Relaxed structures: Cmc21 Ca3Ti2O7(100) on I-4 Cu2ZnSnS4(100)

2 cells of Ca3Ti2O7(100) on 1 of Cu2ZnSnS4(100), with [001] along [010]; the film is strained by −0.3% and −0.7% in the plane and +0.5% along its normal. The learned potential PET-MAD placed the film on the substrate, for up to three pairs of terminations. DFT then relaxed up to 6 Å on each side of the interface, with the rest of the substrate held and the rest of the film rigid, and the same atoms of each slab alone.

The interface (24 Ca, 18 Cu, 56 O, 36 S, 9 Sn, 16 Ti and 9 Zn atoms), relaxed in r2SCAN+rVV10:
168
Lattice="5.3958 0 0 0 10.7689 0 0 0 57.6" pbc="T T F"
S 1.429 9.623 6.638
S 3.938 6.584 6.702
Sn 2.661 8.156 7.951
Cu 0.255 10.191 8.344
Zn 5.148 5.97 8.402
Cu 2.686 2.675 9.169
S 1.24 1.166 9.495
S 4.138 4.163 9.547
S 1.423 6.748 9.645
S 4.058 9.38 9.626
Cu 2.729 5.372 10.922
Cu 0.019 8.05 10.906
Zn 2.709 10.719 10.92
Sn 0.029 2.676 11.011
S 4.102 6.687 12.222
S 1.262 9.462 12.26
S 3.975 1.28 12.385
S 1.463 4.11 12.356
Cu 0 0 13.648
Cu 2.698 2.692 13.648
Zn 0 5.385 13.648
Sn 2.698 8.077 13.648
S 1.393 1.3 14.919
S 3.968 4.085 14.954
S 4.125 9.469 15.041
S 1.305 6.684 15.076
Zn 2.698 0 16.346
Sn 0 2.692 16.346
Cu 2.698 5.385 16.346
Cu 0 8.077 16.346
S 4.091 6.684 17.617
S 1.428 4.085 17.739
S 1.27 9.469 17.651
S 4.003 1.3 17.774
Cu 0 0 19.044
Cu 2.698 2.692 19.044
Zn 0 5.385 19.044
Sn 2.698 8.077 19.044
S 1.393 1.3 20.315
S 3.968 4.085 20.349
S 4.125 9.469 20.437
S 1.305 6.684 20.472
Zn 2.698 0 21.742
Sn 0 2.692 21.742
Cu 2.698 5.385 21.742
Cu 0 8.077 21.742
S 4.091 6.684 23.013
S 1.27 9.469 23.047
S 1.428 4.085 23.135
S 4.003 1.3 23.17
Cu 0 0 24.44
Cu 2.698 2.692 24.44
Zn 0 5.385 24.44
Sn 2.698 8.077 24.44
S 1.437 1.265 25.712
S 3.932 4.106 25.735
S 4.149 9.458 25.834
S 1.277 6.699 25.867
Sn 5.353 2.644 27.057
Cu 2.632 5.355 27.146
Cu 5.39 8.073 27.222
Zn 2.708 10.704 27.185
S 3.935 6.757 28.4
S 1.251 4.123 28.521
S 1.38 9.378 28.497
S 4.15 1.178 28.63
Cu 2.702 2.67 29.022
Zn 0.212 5.927 29.579
Cu 5.198 10.278 29.717
Sn 2.764 8.12 30.188
S 1.353 6.561 31.324
S 4.133 9.574 31.465
O 0.221 0.253 33.561
O 2.867 2.29 33.572
O 0.114 5.361 33.583
O 2.912 7.421 33.597
Ca 5.217 7.712 33.733
Ca 2.542 10.767 33.74
Ca 5.205 2.503 33.793
Ca 2.515 5.168 33.798
O 1.161 8.966 35.147
O 3.864 9.477 35.143
O 1.141 3.568 35.302
O 3.833 4.104 35.32
Ti 2.714 7.882 35.408
Ti 0.021 10.57 35.403
Ti 2.71 2.503 35.486
Ti 0.011 5.188 35.502
O 1.687 0.887 35.742
O 4.362 1.394 35.719
O 1.658 6.271 35.726
O 4.387 6.787 35.758
Ca 0.246 2.466 37.412
O 2.677 2.85 37.416
O 5.374 4.806 37.419
Ca 2.937 5.198 37.416
Ca 0.255 7.881 37.409
O 2.668 8.247 37.379
O 5.367 10.201 37.374
Ca 2.952 10.574 37.403
O 1.636 0.922 39.042
O 4.333 1.362 39.039
O 1.636 6.306 39.042
O 4.333 6.746 39.039
Ti 2.729 2.494 39.33
Ti 0.026 5.187 39.328
Ti 2.729 7.878 39.33
Ti 0.026 10.572 39.328
O 1.196 3.613 39.561
O 3.893 4.051 39.562
O 1.196 8.998 39.561
O 3.893 9.436 39.562
Ca 5.261 2.441 41.059
Ca 2.551 5.231 41.059
Ca 5.261 7.826 41.059
Ca 2.551 10.616 41.059
O 0.152 0.124 41.245
O 2.861 2.151 41.245
O 0.152 5.508 41.245
O 2.861 7.536 41.245
O 0.151 2.817 43.293
O 2.862 4.842 43.293
O 0.151 8.201 43.293
O 2.862 10.227 43.293
Ca 2.551 2.541 43.479
Ca 5.26 5.134 43.48
Ca 2.551 7.926 43.479
Ca 5.26 10.518 43.48
O 1.195 0.922 44.976
O 3.891 1.36 44.975
O 1.195 6.306 44.976
O 3.891 6.744 44.975
Ti 0.028 2.496 45.209
Ti 2.729 5.189 45.209
Ti 0.028 7.881 45.209
Ti 2.729 10.573 45.209
O 1.634 3.615 45.497
O 4.332 4.054 45.5
O 1.634 8.999 45.497
O 4.332 9.438 45.5
O 2.671 0.166 47.133
O 5.365 2.118 47.133
Ca 2.936 2.499 47.12
Ca 0.239 5.179 47.121
O 2.671 5.551 47.133
O 5.365 7.503 47.133
Ca 2.936 7.883 47.12
Ca 0.239 10.563 47.121
O 1.673 3.583 48.794
O 4.37 4.086 48.794
O 1.673 8.967 48.794
O 4.37 9.471 48.794
Ti 0.012 2.488 49.087
Ti 2.711 5.187 49.089
Ti 0.012 7.872 49.087
Ti 2.711 10.571 49.089
O 1.162 0.891 49.313
O 3.858 1.394 49.312
O 1.162 6.276 49.313
O 3.858 6.779 49.312
Ca 2.515 2.593 50.744
Ca 5.212 5.081 50.746
Ca 2.515 7.978 50.744
Ca 5.212 10.465 50.746
O 0.183 2.82 50.952
O 2.885 4.849 50.952
O 0.183 8.205 50.952
O 2.885 10.233 50.952

The strained slab of Cmc21 Ca3Ti2O7(100) alone (24 Ca, 56 O and 16 Ti atoms), relaxed in r2SCAN+rVV10:
96
Lattice="5.3958 0 0 0 10.7689 0 0 0 30.72" pbc="T T F"
O 0.191 0.132 6.672
O 2.887 2.155 6.673
O 0.189 5.506 6.673
O 2.889 7.529 6.672
Ca 5.216 2.389 6.878
Ca 2.518 5.274 6.878
Ca 5.216 7.764 6.878
Ca 2.519 10.668 6.878
O 1.152 3.567 8.323
O 3.851 4.093 8.321
O 1.154 8.953 8.315
O 3.852 9.476 8.314
Ti 2.713 2.49 8.542
Ti 0.015 5.174 8.543
Ti 2.713 7.874 8.538
Ti 0.015 10.56 8.538
O 1.685 0.88 8.835
O 4.381 1.395 8.834
O 1.683 6.265 8.834
O 4.383 6.78 8.835
Ca 0.253 2.477 10.508
O 2.679 2.854 10.491
O 5.374 4.806 10.492
Ca 2.948 5.187 10.508
Ca 0.253 7.863 10.508
O 2.678 8.238 10.489
O 5.374 10.19 10.49
Ca 2.948 10.57 10.508
O 1.64 0.917 12.135
O 4.338 1.357 12.132
O 1.64 6.302 12.135
O 4.338 6.742 12.132
Ti 2.733 2.489 12.423
Ti 0.03 5.183 12.42
Ti 2.733 7.874 12.423
Ti 0.03 10.567 12.42
O 1.2 3.608 12.654
O 3.897 4.047 12.655
O 1.2 8.993 12.654
O 3.897 9.431 12.655
Ca 5.265 2.437 14.151
Ca 2.555 5.226 14.151
Ca 5.265 7.821 14.151
Ca 2.555 10.611 14.151
O 0.156 0.119 14.337
O 2.865 2.147 14.337
O 0.156 5.504 14.337
O 2.865 7.531 14.337
O 0.155 2.812 16.386
O 2.866 4.838 16.386
O 0.155 8.197 16.386
O 2.866 10.222 16.386
Ca 2.555 2.537 16.572
Ca 5.264 5.129 16.572
Ca 2.555 7.921 16.572
Ca 5.264 10.514 16.572
O 1.199 0.917 18.069
O 3.895 1.355 18.067
O 1.199 6.302 18.069
O 3.895 6.74 18.067
Ti 0.032 2.492 18.302
Ti 2.733 5.184 18.301
Ti 0.032 7.876 18.302
Ti 2.733 10.569 18.301
O 1.638 3.61 18.589
O 4.336 4.049 18.592
O 1.638 8.995 18.589
O 4.336 9.434 18.592
O 2.675 0.162 20.226
O 5.37 2.114 20.226
Ca 2.941 2.494 20.213
Ca 0.243 5.174 20.213
O 2.675 5.546 20.226
O 5.37 7.498 20.226
Ca 2.941 7.879 20.213
Ca 0.243 10.559 20.213
O 1.677 3.578 21.887
O 4.374 4.082 21.886
O 1.677 8.963 21.887
O 4.374 9.466 21.886
Ti 0.016 2.483 22.18
Ti 2.715 5.182 22.181
Ti 0.016 7.867 22.18
Ti 2.715 10.566 22.181
O 1.166 0.887 22.405
O 3.862 1.389 22.404
O 1.166 6.271 22.405
O 3.862 6.774 22.404
Ca 2.519 2.589 23.837
Ca 5.216 5.076 23.839
Ca 2.519 7.973 23.837
Ca 5.216 10.461 23.839
O 0.187 2.816 24.044
O 2.889 4.844 24.044
O 0.187 8.2 24.044
O 2.889 10.229 24.044

The interface (24 Ca, 18 Cu, 56 O, 36 S, 9 Sn, 16 Ti and 9 Zn atoms), relaxed in r2SCAN+rVV10:
168
Lattice="5.3958 0 0 0 10.7689 0 0 0 57.6" pbc="T T F"
S 1.843 4.797 6.9
S 3.369 6.274 7.004
Sn 2.123 8.341 8.114
Zn 5.387 5.524 8.289
Cu 2.264 3.329 8.489
Cu 0.347 10.395 8.879
S 1.499 1.409 9.422
S 4.068 4.079 9.575
S 4.008 9.297 9.587
S 1.252 6.74 9.798
Cu 2.706 5.37 10.893
Zn 2.773 10.751 10.886
Sn 0.036 2.68 10.977
Cu 5.345 8.118 11.04
S 4.066 6.667 12.244
S 1.294 9.521 12.255
S 4.011 1.289 12.37
S 1.458 4.083 12.353
Cu 0 0 13.65
Cu 2.698 2.692 13.65
Zn 0 5.385 13.65
Sn 2.698 8.077 13.65
S 1.393 1.3 14.92
S 3.968 4.085 14.955
S 4.125 9.469 15.043
S 1.305 6.684 15.077
Zn 2.698 0 16.348
Sn 0 2.692 16.348
Cu 2.698 5.385 16.348
Cu 0 8.077 16.348
S 4.091 6.684 17.618
S 1.428 4.085 17.741
S 1.27 9.469 17.653
S 4.003 1.3 17.775
Cu 0 0 19.046
Cu 2.698 2.692 19.046
Zn 0 5.385 19.046
Sn 2.698 8.077 19.046
S 1.393 1.3 20.316
S 3.968 4.085 20.351
S 4.125 9.469 20.439
S 1.305 6.684 20.473
Zn 2.698 0 21.744
Sn 0 2.692 21.744
Cu 2.698 5.385 21.744
Cu 0 8.077 21.744
S 4.091 6.684 23.014
S 1.27 9.469 23.049
S 1.428 4.085 23.136
S 4.003 1.3 23.171
Cu 0 0 24.442
Cu 2.698 2.692 24.442
Zn 0 5.385 24.442
Sn 2.698 8.077 24.442
S 1.361 1.329 25.687
S 3.981 4.065 25.748
S 4.111 9.49 25.821
S 1.306 6.685 25.859
Zn 2.599 0.002 27.12
Cu 2.698 5.409 27.144
Cu 5.37 8.085 27.133
Sn 0.01 2.693 27.205
S 4.111 6.679 28.342
S 1.312 9.404 28.403
S 1.482 4.097 28.536
S 3.927 1.268 28.594
Cu 4.87 10.172 29.351
Cu 3.138 3.112 29.635
Zn 0.07 5.534 29.915
Sn 3.088 8.359 29.96
S 1.435 6.975 31.041
S 4.197 4.155 31.159
O 0.445 0.174 33.347
O 3.118 2.097 33.376
Ca 0.054 2.482 33.436
Ca 2.828 5.447 33.407
O 0.466 5.633 33.406
O 3.236 7.751 33.359
Ca 0.147 7.918 33.525
Ca 2.795 10.633 33.556
O 4.098 4.179 34.934
O 1.395 3.617 34.975
O 1.451 9.048 35.024
O 4.145 9.572 35.077
Ti 2.981 2.57 35.164
Ti 0.3 5.24 35.194
Ti 0.307 10.679 35.218
Ti 3.019 7.954 35.254
O 1.955 0.951 35.539
O 4.664 1.494 35.504
O 1.969 6.361 35.495
O 4.65 6.856 35.531
Ca 0.546 2.552 37.165
O 2.955 2.935 37.17
O 0.256 4.882 37.172
Ca 3.231 5.263 37.158
Ca 0.534 7.954 37.169
O 2.959 8.326 37.185
O 0.264 10.288 37.189
Ca 3.24 10.674 37.18
O 1.923 1.004 38.813
O 4.622 1.443 38.81
O 1.923 6.388 38.813
O 4.622 6.828 38.81
Ti 3.017 2.575 39.101
Ti 0.314 5.269 39.099
Ti 3.017 7.96 39.101
Ti 0.314 10.653 39.099
O 1.484 3.695 39.333
O 4.181 4.133 39.334
O 1.484 9.079 39.333
O 4.181 9.517 39.334
Ca 0.153 2.523 40.83
Ca 2.839 5.312 40.83
Ca 0.153 7.907 40.83
Ca 2.839 10.697 40.83
O 0.44 0.205 41.016
O 3.149 2.233 41.016
O 0.44 5.59 41.016
O 3.149 7.617 41.016
O 0.439 2.898 43.065
O 3.15 4.924 43.064
O 0.439 8.283 43.065
O 3.15 10.308 43.064
Ca 2.839 2.623 43.251
Ca 0.152 5.215 43.251
Ca 2.839 8.007 43.251
Ca 0.152 10.6 43.251
O 1.483 1.003 44.747
O 4.179 1.441 44.746
O 1.483 6.388 44.747
O 4.179 6.826 44.746
Ti 0.316 2.578 44.98
Ti 3.017 5.27 44.98
Ti 0.316 7.962 44.98
Ti 3.017 10.655 44.98
O 1.922 3.696 45.268
O 4.62 4.135 45.271
O 1.922 9.081 45.268
O 4.62 9.52 45.271
O 2.96 0.248 46.905
O 0.258 2.2 46.904
Ca 3.224 2.58 46.892
Ca 0.527 5.26 46.892
O 2.96 5.632 46.905
O 0.258 7.584 46.904
Ca 3.224 7.965 46.892
Ca 0.527 10.645 46.892
O 1.961 3.664 48.566
O 4.658 4.168 48.565
O 1.961 9.049 48.566
O 4.658 9.552 48.565
Ti 0.3 2.569 48.858
Ti 2.999 5.268 48.86
Ti 0.3 7.953 48.858
Ti 2.999 10.652 48.86
O 1.45 0.973 49.084
O 4.146 1.476 49.083
O 1.45 6.357 49.084
O 4.146 6.86 49.083
Ca 2.803 2.675 50.515
Ca 0.105 5.162 50.518
Ca 2.803 8.059 50.515
Ca 0.105 10.547 50.518
O 0.471 2.902 50.723
O 3.173 4.93 50.723
O 0.471 8.286 50.723
O 3.173 10.315 50.723
